Relaxed structures: Fm-3m KCl(100) on P-4m2 CdZnTe2(001) [zincblende (100)]

2 cells of KCl(100) on 2 of CdZnTe2(001), with [010] along [110]; the film is strained by +0.4% and +0.4% in the plane and +0.2% along its normal. The learned potential PET-MAD placed the film on the substrate, for up to three pairs of terminations. DFT then relaxed up to 6 Å on each side of the interface, with the rest of the substrate held and the rest of the film rigid, and the same atoms of each slab alone.

The interface (8 Cd, 12 Cl, 12 K, 16 Te and 8 Zn atoms), relaxed in r2SCAN+rVV10:
56
Lattice="4.4305 4.4305 0 -4.4305 4.4305 0 0 0 56" pbc="T T F"
Zn 2.218 2.222 7.253
Te -2.206 4.206 7.254
Te 2.222 4.668 7.258
Cd -4.42 4.427 9.036
Cd 0.008 4.429 9.039
Te 0.008 2.212 10.78
Te -0.007 6.645 10.781
Zn -2.215 2.215 12.23
Zn 2.215 2.215 12.23
Te -2.215 4.431 13.693
Te 2.215 4.431 13.693
Cd 0 0 15.421
Cd 0 4.431 15.421
Te 0 2.215 17.148
Te 0 6.646 17.148
Zn -2.215 2.215 18.611
Zn 2.215 2.215 18.611
Te -2.215 4.431 20.074
Te 2.215 4.431 20.074
Cd 0 0 21.801
Cd 0 4.431 21.801
Te 0 2.215 23.529
Te 0 6.646 23.529
Zn -2.215 2.215 24.992
Zn 2.215 2.215 24.992
Te -2.22 4.424 26.446
Te 2.211 4.434 26.449
Cd -0.007 4.413 28.165
Cd -0.002 8.847 28.166
Te 0.197 2.203 29.935
Te -0.227 6.633 29.929
Zn 2.199 6.608 30.536
Cl 2.191 6.537 33.031
K -0.025 4.326 33.062
K -0.037 8.745 33.062
Cl -2.249 6.522 33.362
Cl -0.044 4.319 36.24
Cl -0.043 8.745 36.239
K -2.262 6.536 36.322
K 2.176 6.529 36.259
K -0.053 4.313 39.382
Cl -2.269 6.528 39.382
Cl 2.162 6.528 39.382
K -0.053 8.743 39.382
Cl -0.053 4.313 42.508
K -2.269 6.528 42.508
K 2.162 6.528 42.508
Cl -0.053 8.743 42.508
K -0.042 4.321 45.635
Cl -2.274 6.527 45.634
Cl 2.157 6.527 45.634
K -0.042 8.751 45.635
K -2.268 6.528 48.737
K 2.162 6.528 48.737
Cl -0.054 4.311 48.754
Cl -0.054 8.741 48.754

The strained slab of Fm-3m KCl(100) alone (12 Cl and 12 K atoms), relaxed in r2SCAN+rVV10:
24
Lattice="4.4305 4.4305 0 -4.4305 4.4305 0 0 0 28.8" pbc="T T F"
K -0.056 4.319 6.626
Cl -2.273 6.533 6.596
Cl 2.159 6.531 6.599
K -0.054 8.745 6.622
Cl -0.063 4.311 9.716
K -2.278 6.527 9.715
K 2.155 6.523 9.709
Cl -0.062 8.741 9.714
K -0.061 4.311 12.833
Cl -2.276 6.526 12.833
Cl 2.154 6.526 12.833
K -0.061 8.742 12.833
Cl -0.061 4.311 15.958
K -2.276 6.526 15.958
K 2.154 6.526 15.958
Cl -0.061 8.742 15.958
K -0.05 4.319 19.086
Cl -2.281 6.525 19.084
Cl 2.149 6.525 19.084
K -0.05 8.749 19.086
Cl -0.061 4.309 22.204
K -2.276 6.526 22.188
K 2.155 6.526 22.188
Cl -0.061 8.739 22.204
